Relaxed structures: Fm-3m Ar(100) on Pnma CsPbBr3(010)

5 cells of Ar(100) on 1 of CsPbBr3(010), with [031] along [001]; the film is strained by +3.0% and −3.0% in the plane and +0.4% along its normal. The learned potential PET-MAD placed the film on the substrate, for up to three pairs of terminations. DFT then relaxed up to 6 Å on each side of the interface, with the rest of the substrate held and the rest of the film rigid, and the same atoms of each slab alone.

The interface (Ar35Br24Cs8Pb8), relaxed in r2SCAN+rVV10:
75
Lattice="7.9385 0 0 0 8.429 0 0 0 53.76" pbc="T T F"
Br 0.334 0.029 6.665
Br 3.622 4.257 6.669
Cs 7.91 3.66 6.952
Cs 4.011 7.874 6.952
Br 5.485 1.664 9.271
Br 6.424 5.88 9.273
Pb 3.96 4.213 9.592
Pb 0.011 8.424 9.588
Br 1.503 2.573 10.061
Br 2.468 6.785 10.061
Cs 3.791 0.582 12.623
Br 4.482 4.184 12.623
Cs 0.179 4.796 12.623
Br 7.426 8.398 12.623
Br 1.507 2.561 15.154
Br 2.463 6.776 15.154
Pb 0 0 15.562
Pb 3.969 4.215 15.562
Br 5.476 1.653 15.97
Br 6.432 5.868 15.97
Br 0.513 0.031 18.502
Cs 7.76 3.633 18.502
Br 3.457 4.245 18.502
Cs 4.148 7.847 18.502
Br 5.476 1.653 21.032
Br 6.432 5.868 21.032
Pb 0 0 21.441
Pb 3.969 4.215 21.441
Br 1.507 2.561 21.849
Br 2.463 6.776 21.849
Cs 3.776 0.554 24.441
Cs 0.167 4.779 24.424
Br 7.429 8.421 24.439
Br 4.45 4.196 24.459
Br 1.596 2.493 26.739
Br 2.335 6.687 26.758
Pb 7.866 0.081 27.279
Pb 4 4.289 27.298
Br 5.416 1.634 27.546
Br 6.439 5.883 27.522
Ar 1.05 4.856 30.369
Ar 2.569 1.563 30.578
Ar 4.073 6.715 30.67
Ar 7.251 8.362 30.941
Ar 5.72 3.453 30.973
Ar 0.252 2.557 33.517
Ar 3.335 4.323 33.541
Ar 1.818 7.64 33.525
Ar 4.944 0.94 33.59
Ar 6.57 5.94 33.59
Ar 7.361 0.083 36.197
Ar 2.598 1.769 36.197
Ar 5.774 3.455 36.197
Ar 1.01 5.141 36.197
Ar 4.186 6.827 36.197
Ar 4.98 0.926 38.795
Ar 0.217 2.612 38.795
Ar 3.392 4.298 38.795
Ar 6.567 5.984 38.795
Ar 1.804 7.67 38.795
Ar 7.361 0.083 41.394
Ar 2.598 1.769 41.394
Ar 5.774 3.455 41.394
Ar 1.01 5.141 41.394
Ar 4.186 6.827 41.394
Ar 4.973 0.915 44.185
Ar 0.21 2.601 44.185
Ar 3.386 4.287 44.185
Ar 6.561 5.972 44.185
Ar 1.798 7.658 44.185
Ar 7.325 0.051 46.924
Ar 2.562 1.736 46.924
Ar 5.737 3.422 46.924
Ar 0.974 5.108 46.924
Ar 4.149 6.794 46.924

The strained slab of Fm-3m Ar(100) alone (Ar35), relaxed in r2SCAN+rVV10:
35
Lattice="7.9385 0 0 0 8.429 0 0 0 30.24" pbc="T T F"
Ar 7.322 0.034 7.028
Ar 2.57 1.709 7.036
Ar 5.738 3.401 7.029
Ar 0.977 5.074 7.015
Ar 4.157 6.775 7.029
Ar 4.982 0.901 9.779
Ar 0.218 2.598 9.779
Ar 3.398 4.287 9.784
Ar 6.571 5.978 9.782
Ar 1.8 7.652 9.771
Ar 7.399 0.118 12.498
Ar 2.635 1.804 12.498
Ar 5.811 3.49 12.498
Ar 1.048 5.176 12.498
Ar 4.223 6.861 12.498
Ar 5.017 0.961 15.096
Ar 0.254 2.647 15.096
Ar 3.429 4.333 15.096
Ar 6.605 6.018 15.096
Ar 1.842 7.704 15.096
Ar 7.399 0.118 17.695
Ar 2.635 1.804 17.695
Ar 5.811 3.49 17.695
Ar 1.048 5.176 17.695
Ar 4.223 6.861 17.695
Ar 5.011 0.95 20.486
Ar 0.248 2.635 20.486
Ar 3.423 4.321 20.486
Ar 6.598 6.007 20.486
Ar 1.835 7.693 20.486
Ar 7.362 0.085 23.225
Ar 2.599 1.771 23.225
Ar 5.774 3.457 23.225
Ar 1.011 5.143 23.225
Ar 4.187 6.829 23.225

The interface (Ar35Br24Cs8Pb8), relaxed in r2SCAN+rVV10:
75
Lattice="7.9385 0 0 0 8.429 0 0 0 56" pbc="T T F"
Br 1.505 2.503 7.589
Br 2.477 6.724 7.589
Pb 3.928 4.142 7.812
Pb 0.044 8.354 7.812
Br 5.606 1.722 8.37
Br 6.309 5.936 8.377
Br 0.515 0.004 10.638
Br 3.457 4.221 10.642
Cs 7.768 3.653 10.688
Cs 4.153 7.87 10.687
Br 5.476 1.653 13.234
Br 6.432 5.868 13.234
Pb 0 0 13.642
Pb 3.969 4.215 13.642
Br 1.507 2.561 14.051
Br 2.463 6.776 14.051
Cs 3.791 0.582 16.582
Br 4.482 4.184 16.582
Cs 0.179 4.796 16.582
Br 7.426 8.398 16.582
Br 1.507 2.561 19.113
Br 2.463 6.776 19.113
Pb 0 0 19.521
Pb 3.969 4.215 19.521
Br 5.476 1.653 19.929
Br 6.432 5.868 19.929
Br 0.513 0.031 22.46
Cs 7.76 3.633 22.46
Br 3.457 4.245 22.46
Cs 4.148 7.847 22.46
Br 5.483 1.663 25.02
Br 6.41 5.873 25.018
Pb 7.918 0.004 25.482
Pb 3.968 4.223 25.487
Br 1.522 2.532 25.81
Br 2.429 6.747 25.8
Cs 3.926 0.545 28.097
Cs 0.008 4.75 28.109
Br 4.298 4.165 28.442
Br 7.567 8.362 28.429
Ar 4.736 7.309 32.088
Ar 3.157 2.224 32.223
Ar 6.321 3.955 32.177
Ar 1.549 5.614 32.162
Ar 7.887 0.599 32.378
Ar 0.782 3.155 34.95
Ar 3.956 4.822 34.909
Ar 7.11 6.508 34.932
Ar 2.393 8.166 34.944
Ar 5.519 1.483 34.986
Ar 7.927 0.626 37.578
Ar 3.164 2.312 37.578
Ar 6.339 3.998 37.578
Ar 1.576 5.683 37.578
Ar 4.752 7.369 37.578
Ar 5.546 1.469 40.176
Ar 0.782 3.155 40.176
Ar 3.958 4.84 40.176
Ar 7.133 6.526 40.176
Ar 2.37 8.212 40.176
Ar 7.927 0.626 42.775
Ar 3.164 2.312 42.775
Ar 6.339 3.998 42.775
Ar 1.576 5.683 42.775
Ar 4.752 7.369 42.775
Ar 5.539 1.458 45.567
Ar 0.776 3.143 45.567
Ar 3.952 4.829 45.567
Ar 7.127 6.515 45.567
Ar 2.364 8.201 45.567
Ar 7.891 0.593 48.305
Ar 3.127 2.279 48.305
Ar 6.303 3.965 48.305
Ar 1.54 5.651 48.305
Ar 4.715 7.336 48.305
